Relaxed surfaces of CdAl4SeP4 (Cm)

Miller indices refer to the conventional cell with roughly a = 13.1 Å, b = 4.0 Å, c = 9.7 Å, beta = 119.5°. A slab's termination, or an adsorbate's site, needn't be the most stable one. Unless it was free, the lattice is the bulk crystal's, which may come from another functional.

A (001) slab (8 Al, 2 Cd, 8 P and 2 Se atoms), relaxed in r2SCAN with the first 8 atoms held:
20
Lattice="3.9122 0 0 -1.9561 6.5614 0 0 0 29.6911" pbc="T T F"
P 1.956 5.337 11.868
Al 1.956 3.068 12.487
P 0 2.602 13.741
Cd 0 0.1 13.995
Se 0 5.881 15.696
Al 0 3.45 15.921
P 1.956 2.889 17.148
Al 1.956 0.588 17.772
Se 0 1.281 7.021
Al 1.956 5.754 7.924
P 0 4.717 8.644
Al 0 2.337 9.16
P 1.956 1.808 10.421
Al 0 5.995 10.758
P 1.956 6.554 18.972
Al 1.956 4.162 19.181
P 0 3.477 20.31
Al 0 1.253 21.146
Cd 0 5.277 21.95
P 1.956 1.044 22.474

A (010) slab (24 Al, 6 Cd, 24 P and 6 Se atoms), relaxed in r2SCAN:
60
Lattice="9.7286 0 0 3.3605 11.474 0 0 0 24.1605" pbc="T T F"
Se 7.619 7.117 6.889
P 4.227 8.848 7.016
P 10.327 11.37 6.971
P 4.061 2.345 7.089
P 10.545 4.616 7.051
Cd 12.753 11.011 7.364
Al 6.294 1.969 7.647
Al 3.043 4.339 7.707
Al 9.831 6.701 7.705
Al 6.375 9.024 7.69
Cd 6.504 5.637 8.938
Se 0.965 1.322 9.033
Al 9.805 3.589 9.046
Al 9.794 10.432 9.041
Al 3.393 1.294 9.072
P 7.464 3.334 9.14
Al 3.441 8.064 9.083
P 4.018 5.785 9.216
P 10.747 8.208 9.197
P 7.394 10.45 9.212
P 10.581 4.69 11.044
Se 7.561 7.108 11.043
P 7.137 0.019 11.051
Al 6.569 2.308 11.116
P 4.151 2.402 11.072
Al 10.003 7.018 11.135
P 4.26 9.057 11.099
Cd 13.011 11.385 11.11
Al 3.265 4.642 11.159
Al 6.586 9.359 11.17
Al 3.458 1.281 13.025
Al 9.77 3.622 12.991
Al 3.384 8.045 13.045
Al 9.81 10.379 13.001
Se 1.017 1.371 13.117
P 7.444 3.32 13.062
Cd 6.466 5.648 13.05
P 3.953 5.756 13.11
P 10.696 8.139 13.089
P 7.396 10.427 13.117
P 7.202 0.048 14.945
P 10.578 4.713 14.948
P 4.202 2.471 14.963
P 4.28 9.071 15.02
Al 6.625 2.327 15.077
Al 3.249 4.695 15.12
Al 9.937 7.032 15.088
Se 7.51 7.059 15.127
Al 6.62 9.326 15.115
Cd 13.048 11.374 15.223
Al 3.287 0.964 16.455
Al 9.559 3.287 16.47
Al 3.11 7.706 16.513
Al 9.587 10.076 16.454
Cd 6.208 5.274 16.796
P 7.411 3.111 17.145
P 10.606 8.082 17.072
P 7.361 10.353 17.11
P 3.782 5.633 17.19
Se 1.075 1.38 17.272

A (30-2) slab (24 Al, 6 Cd, 24 P and 6 Se atoms), relaxed in r2SCAN with the first 20 atoms held:
60
Lattice="3.9122 0 0 0 28.2347 0 0 0 24.5699" pbc="T T F"
P 0 12.866 11.144
P 0 7.045 11.19
Al 1.956 8.395 11.173
Al 1.956 14.178 11.207
Al 1.956 2.86 11.335
Se 0 18.114 11.296
Cd 1.956 19.986 11.274
P 0 23.91 11.28
P 0 1.527 11.45
Al 1.956 25.256 11.354
P 1.956 4.39 13.12
Al 0 28.154 13.149
Al 0 5.703 13.183
P 1.956 26.804 13.167
Se 1.956 9.638 13.273
Cd 0 11.51 13.251
P 1.956 15.434 13.257
Al 0 16.78 13.331
Al 0 22.619 13.311
P 1.956 21.286 13.426
P 0 1.545 6.908
Se 0 6.595 7.132
P 0 23.906 7.14
P 0 12.558 7.22
P 0 18.321 7.323
Al 1.956 2.575 7.615
Al 1.956 24.951 7.746
Cd 1.956 8.178 7.776
Al 1.956 13.659 7.806
Al 1.956 19.43 7.878
Al 0 16.864 9.146
P 1.956 21.35 9.148
Cd 0 0.402 9.168
P 1.956 15.533 9.23
Al 0 22.671 9.175
P 1.956 4.178 9.347
Al 0 5.534 9.302
Al 0 11.367 9.284
P 1.956 10.011 9.439
Se 1.956 26.691 9.356
P 0 18.363 15.103
P 0 24.135 15.119
Se 0 1.241 15.225
P 0 6.988 15.209
Al 1.956 19.718 15.215
Al 1.956 25.456 15.197
Cd 1.956 3.205 15.366
Al 1.956 8.325 15.358
P 0 12.854 15.421
Al 1.956 14.184 15.368
Al 0 10.895 16.635
Al 0 16.644 16.694
Al 0 27.658 16.745
Cd 0 22.287 16.766
Al 0 5.347 16.916
P 1.956 9.773 17.188
P 1.956 15.578 17.296
P 1.956 26.579 17.298
Se 1.956 20.698 17.421
P 1.956 4.335 17.641

A (20-1) slab (8 Al, 2 Cd, 8 P and 2 Se atoms), relaxed in r2SCAN with the first 8 atoms held:
20
Lattice="3.9122 0 0 1.9561 8.7031 0 0 0 26.2249" pbc="T T F"
P 3.912 6.43 10.986
Al 1.956 7.749 11.275
P 1.956 3.406 12.262
Al 3.912 4.67 12.622
Se 1.956 8.482 13.603
Cd 1.956 1.607 14.007
P 3.912 5.428 14.903
Al 1.956 6.722 15.282
Se 3.909 6.938 6.975
Cd 1.953 8.29 7.967
P 1.954 4.016 8.479
Al 3.91 5.279 8.761
P 3.912 1.015 10.016
Al 1.956 2.366 10.085
P 1.956 2.48 16.435
Al 3.912 3.807 16.682
Al 1.956 0.389 17.235
P 1.956 7.852 17.446
Al 1.956 5.756 18.524
P 3.912 4.636 18.922
